Relaxed surfaces of CuAl2 (I4/mcm)

Miller indices refer to the conventional cell with roughly a = 6.1 Å, c = 4.9 Å. A slab's termination, or an adsorbate's site, needn't be the most stable one. Unless it was free, the lattice is the bulk crystal's, which may come from another functional.

A (110) slab with H added as an adsorbate (Al36Cu18H), relaxed in r2SCAN with the first 27 atoms held:
55
Lattice="7.207 4.2406 0 -7.207 4.2406 0 0 0 25.5102" pbc="T T F"
Al 0 2.12 6.104
Al -2.402 6.361 6.104
Al 2.402 6.361 6.104
Cu -6.006 4.241 6.611
Cu -3.603 4.241 6.611
Cu -1.201 4.241 6.611
Cu 1.201 4.241 6.611
Cu 3.603 4.241 6.611
Cu 6.006 4.241 6.611
Al -2.402 2.12 7.316
Al 2.402 2.12 7.316
Al 0 6.361 7.316
Al 0 0.749 8.719
Al -4.805 3.492 8.719
Al 0 3.492 8.719
Al 4.805 3.492 8.719
Al -2.402 4.989 8.719
Al 2.402 4.989 8.719
Al -2.402 2.12 10.061
Al 2.402 2.12 10.061
Al 0 6.361 10.061
Cu -6.006 4.241 10.829
Cu -3.603 4.241 10.829
Cu -1.201 4.241 10.829
Cu 1.201 4.241 10.829
Cu 3.603 4.241 10.829
Cu 6.006 4.241 10.829
Al 0 2.12 11.641
Al -2.403 6.363 11.602
Al 2.403 6.359 11.602
Al -2.406 3.477 12.933
Al 2.396 3.466 12.922
Al -4.801 5.004 12.933
Al -0.002 5.01 12.933
Al 4.811 5.015 12.922
Al 0.002 7.711 12.933
Al -2.397 6.362 14.29
Al 2.397 6.36 14.29
Al 0 2.12 14.352
Cu -3.603 4.241 15.033
Cu 1.198 4.249 15.038
Cu 3.603 4.241 14.994
Cu 6.009 4.232 15.038
Cu -5.992 4.248 15.059
Cu -1.215 4.233 15.059
Al -2.427 2.096 15.829
Al 2.427 2.145 15.829
Al 0 6.361 15.837
Al -4.815 3.436 17.149
Al -2.392 5.045 17.149
Al -0.013 0.749 17.173
Al 0.013 3.492 17.173
Al 4.784 3.491 17.154
Al 2.423 4.99 17.154
H -3.603 4.241 18.164

A (110) slab with H added as an adsorbate (Al36Cu18H), relaxed in r2SCAN with the first 27 atoms held:
55
Lattice="7.207 4.2406 0 -7.207 4.2406 0 0 0 25.5102" pbc="T T F"
Al 0 0.746 5.81
Al -4.805 3.495 5.81
Al 0 3.495 5.81
Al 4.805 3.495 5.81
Al -2.402 4.986 5.81
Al 2.402 4.986 5.81
Al -2.402 2.12 7.051
Al 2.402 2.12 7.051
Al 0 6.361 7.051
Cu -6.006 4.241 7.958
Cu -3.603 4.241 7.958
Cu -1.201 4.241 7.958
Cu 1.201 4.241 7.958
Cu 3.603 4.241 7.958
Cu 6.006 4.241 7.958
Al 0 2.12 8.665
Al -2.402 6.361 8.665
Al 2.402 6.361 8.665
Al -2.402 3.472 10.061
Al 2.402 3.472 10.061
Al -4.805 5.009 10.061
Al 0 5.009 10.061
Al 4.805 5.009 10.061
Al 0 7.712 10.061
Al 0 2.12 11.412
Al -2.402 6.361 11.412
Al 2.402 6.361 11.412
Cu -6.008 4.245 12.158
Cu -3.601 4.245 12.158
Cu -1.203 4.233 12.178
Cu 1.203 4.239 12.177
Cu 3.601 4.239 12.177
Cu 6.007 4.233 12.178
Al 2.402 2.118 12.935
Al -2.419 2.117 12.959
Al 0.017 6.358 12.959
Al -0.004 0.739 14.278
Al -4.805 3.506 14.251
Al 0.018 3.481 14.283
Al 4.787 3.481 14.283
Al -2.399 4.98 14.278
Al 2.402 5.004 14.279
Al -2.41 2.108 15.625
Al 2.402 2.077 15.601
Al 0.007 6.348 15.625
Cu -6.011 4.225 16.384
Cu -3.598 4.225 16.384
Cu -1.194 4.225 16.382
Cu 1.206 4.211 16.421
Cu 3.598 4.211 16.421
Cu 5.999 4.225 16.382
Al 2.402 6.381 16.828
Al -0.009 2.095 16.855
Al -2.393 6.336 16.855
H 2.402 4.681 17.601

A (110) slab with H added as an adsorbate (Al36Cu18H), relaxed in r2SCAN with the first 27 atoms held:
55
Lattice="7.207 4.2406 0 -7.207 4.2406 0 0 0 25.5102" pbc="T T F"
Al 0 2.12 6.104
Al -2.402 6.361 6.104
Al 2.402 6.361 6.104
Cu -6.006 4.241 6.611
Cu -3.603 4.241 6.611
Cu -1.201 4.241 6.611
Cu 1.201 4.241 6.611
Cu 3.603 4.241 6.611
Cu 6.006 4.241 6.611
Al -2.402 2.12 7.316
Al 2.402 2.12 7.316
Al 0 6.361 7.316
Al 0 0.749 8.719
Al -4.805 3.492 8.719
Al 0 3.492 8.719
Al 4.805 3.492 8.719
Al -2.402 4.989 8.719
Al 2.402 4.989 8.719
Al -2.402 2.12 10.061
Al 2.402 2.12 10.061
Al 0 6.361 10.061
Cu -6.006 4.241 10.829
Cu -3.603 4.241 10.829
Cu -1.201 4.241 10.829
Cu 1.201 4.241 10.829
Cu 3.603 4.241 10.829
Cu 6.006 4.241 10.829
Al -0.011 2.123 11.612
Al -2.402 6.354 11.617
Al 2.414 6.364 11.612
Al 2.407 3.452 12.905
Al -4.784 4.994 12.945
Al -0.021 4.994 12.945
Al 4.805 5.04 12.916
Al -0.005 7.692 12.905
Al -2.402 3.5 12.97
Al -0.001 2.11 14.321
Al -2.402 6.333 14.3
Al 2.404 6.35 14.321
Cu -6.022 4.228 14.977
Cu 1.217 4.228 14.977
Cu 3.607 4.222 14.992
Cu 6.002 4.222 14.992
Cu -3.606 4.22 15.143
Cu -1.198 4.22 15.143
Al -2.402 2.072 15.858
Al 2.436 2.105 15.88
Al -0.034 6.346 15.88
Al -4.949 3.353 17.096
Al 0.144 3.353 17.096
Al 4.805 3.539 17.137
Al -0.003 0.681 17.164
Al 2.406 4.921 17.164
Al -2.402 5.107 17.182
H -2.402 4.296 18.572

A (110) slab with CO added as an adsorbate (Al36CCu18O), relaxed in r2SCAN with the first 27 atoms held:
56
Lattice="7.207 4.2406 0 -7.207 4.2406 0 0 0 25.5102" pbc="T T F"
Al 0 2.12 6.104
Al -2.402 6.361 6.104
Al 2.402 6.361 6.104
Cu -6.006 4.241 6.611
Cu -3.603 4.241 6.611
Cu -1.201 4.241 6.611
Cu 1.201 4.241 6.611
Cu 3.603 4.241 6.611
Cu 6.006 4.241 6.611
Al -2.402 2.12 7.316
Al 2.402 2.12 7.316
Al 0 6.361 7.316
Al 0 0.749 8.719
Al -4.805 3.492 8.719
Al 0 3.492 8.719
Al 4.805 3.492 8.719
Al -2.402 4.989 8.719
Al 2.402 4.989 8.719
Al -2.402 2.12 10.061
Al 2.402 2.12 10.061
Al 0 6.361 10.061
Cu -6.006 4.241 10.829
Cu -3.603 4.241 10.829
Cu -1.201 4.241 10.829
Cu 1.201 4.241 10.829
Cu 3.603 4.241 10.829
Cu 6.006 4.241 10.829
Al -0.001 2.121 11.627
Al -2.402 6.357 11.612
Al 2.402 6.364 11.614
Al -2.412 3.491 12.949
Al 2.399 3.451 12.916
Al -4.794 4.99 12.947
Al -0.006 5.008 12.929
Al 4.808 5.029 12.917
Al 0.005 7.712 12.928
Al -0.002 2.118 14.336
Al -2.394 6.356 14.307
Al 2.395 6.363 14.31
Cu 1.202 4.235 15.003
Cu 3.603 4.238 14.999
Cu 6.004 4.241 15.007
Cu -6.006 4.245 15.053
Cu -3.603 4.239 15.106
Cu -1.201 4.234 15.061
Al -2.427 2.104 15.86
Al 2.427 2.132 15.859
Al 0.003 6.36 15.899
Al -0.04 0.759 17.168
Al -4.914 3.398 17.155
Al 0.045 3.467 17.161
Al 4.802 3.539 17.158
Al 2.398 4.943 17.154
Al -2.297 5.088 17.155
C -3.556 4.208 18.63
O -3.553 4.154 19.8

A (110) slab with CO added as an adsorbate (Al36CCu18O), relaxed in r2SCAN with the first 27 atoms held:
56
Lattice="7.207 4.2406 0 -7.207 4.2406 0 0 0 25.5102" pbc="T T F"
Al 0 2.12 6.104
Al -2.402 6.361 6.104
Al 2.402 6.361 6.104
Cu -6.006 4.241 6.611
Cu -3.603 4.241 6.611
Cu -1.201 4.241 6.611
Cu 1.201 4.241 6.611
Cu 3.603 4.241 6.611
Cu 6.006 4.241 6.611
Al -2.402 2.12 7.316
Al 2.402 2.12 7.316
Al 0 6.361 7.316
Al 0 0.749 8.719
Al -4.805 3.492 8.719
Al 0 3.492 8.719
Al 4.805 3.492 8.719
Al -2.402 4.989 8.719
Al 2.402 4.989 8.719
Al -2.402 2.12 10.061
Al 2.402 2.12 10.061
Al 0 6.361 10.061
Cu -6.006 4.241 10.829
Cu -3.603 4.241 10.829
Cu -1.201 4.241 10.829
Cu 1.201 4.241 10.829
Cu 3.603 4.241 10.829
Cu 6.006 4.241 10.829
Al -0.009 2.123 11.622
Al -2.402 6.355 11.601
Al 2.411 6.364 11.622
Al 2.401 3.463 12.92
Al -4.795 5.006 12.932
Al -0.01 5.006 12.932
Al 4.805 5.02 12.932
Al 0.001 7.704 12.92
Al -2.402 3.488 12.956
Al -0.014 2.118 14.331
Al -2.402 6.362 14.274
Al 2.417 6.359 14.331
Cu -6.01 4.242 14.997
Cu 1.205 4.242 14.997
Cu 3.605 4.225 15.033
Cu 6.004 4.225 15.033
Cu -3.602 4.242 15.099
Cu -1.203 4.242 15.099
Al -2.402 2.101 15.861
Al 2.397 2.123 15.858
Al 0.005 6.363 15.858
Al -4.895 3.431 17.132
Al 0.091 3.431 17.132
Al -2.402 5.133 17.088
Al 0.013 0.725 17.177
Al 4.805 3.566 17.203
Al 2.389 4.966 17.177
C -2.402 4.066 18.755
O -2.402 3.619 19.815

A (110) slab with CO added as an adsorbate (Al36CCu18O), relaxed in r2SCAN with the first 27 atoms held:
56
Lattice="7.207 4.2406 0 -7.207 4.2406 0 0 0 25.5102" pbc="T T F"
Al 0 0.746 5.81
Al -4.805 3.495 5.81
Al 0 3.495 5.81
Al 4.805 3.495 5.81
Al -2.402 4.986 5.81
Al 2.402 4.986 5.81
Al -2.402 2.12 7.051
Al 2.402 2.12 7.051
Al 0 6.361 7.051
Cu -6.006 4.241 7.958
Cu -3.603 4.241 7.958
Cu -1.201 4.241 7.958
Cu 1.201 4.241 7.958
Cu 3.603 4.241 7.958
Cu 6.006 4.241 7.958
Al 0 2.12 8.665
Al -2.402 6.361 8.665
Al 2.402 6.361 8.665
Al -2.402 3.472 10.061
Al 2.402 3.472 10.061
Al -4.805 5.009 10.061
Al 0 5.009 10.061
Al 4.805 5.009 10.061
Al 0 7.712 10.061
Al 0 2.12 11.412
Al -2.402 6.361 11.412
Al 2.402 6.361 11.412
Cu -6.004 4.239 12.153
Cu -3.603 4.24 12.192
Cu -1.203 4.242 12.152
Cu 1.204 4.242 12.152
Cu 3.604 4.241 12.192
Cu 6.004 4.239 12.153
Al 0 6.361 12.931
Al -2.377 2.12 12.984
Al 2.376 2.12 12.985
Al 0.001 0.749 14.264
Al -4.816 3.491 14.276
Al 0 3.494 14.262
Al 4.816 3.491 14.277
Al -2.391 4.991 14.277
Al 2.391 4.991 14.276
Al 0.001 6.361 15.61
Al -2.352 2.12 15.721
Al 2.353 2.12 15.715
Cu -6.013 4.244 16.381
Cu -3.604 4.241 16.387
Cu -1.193 4.238 16.38
Cu 1.194 4.238 16.38
Cu 3.603 4.241 16.387
Cu 6.014 4.243 16.379
Al -2.392 6.361 16.833
Al 2.391 6.361 16.834
Al 0 2.124 17.036
C 0.136 2.027 19.046
O 0.252 1.945 20.174
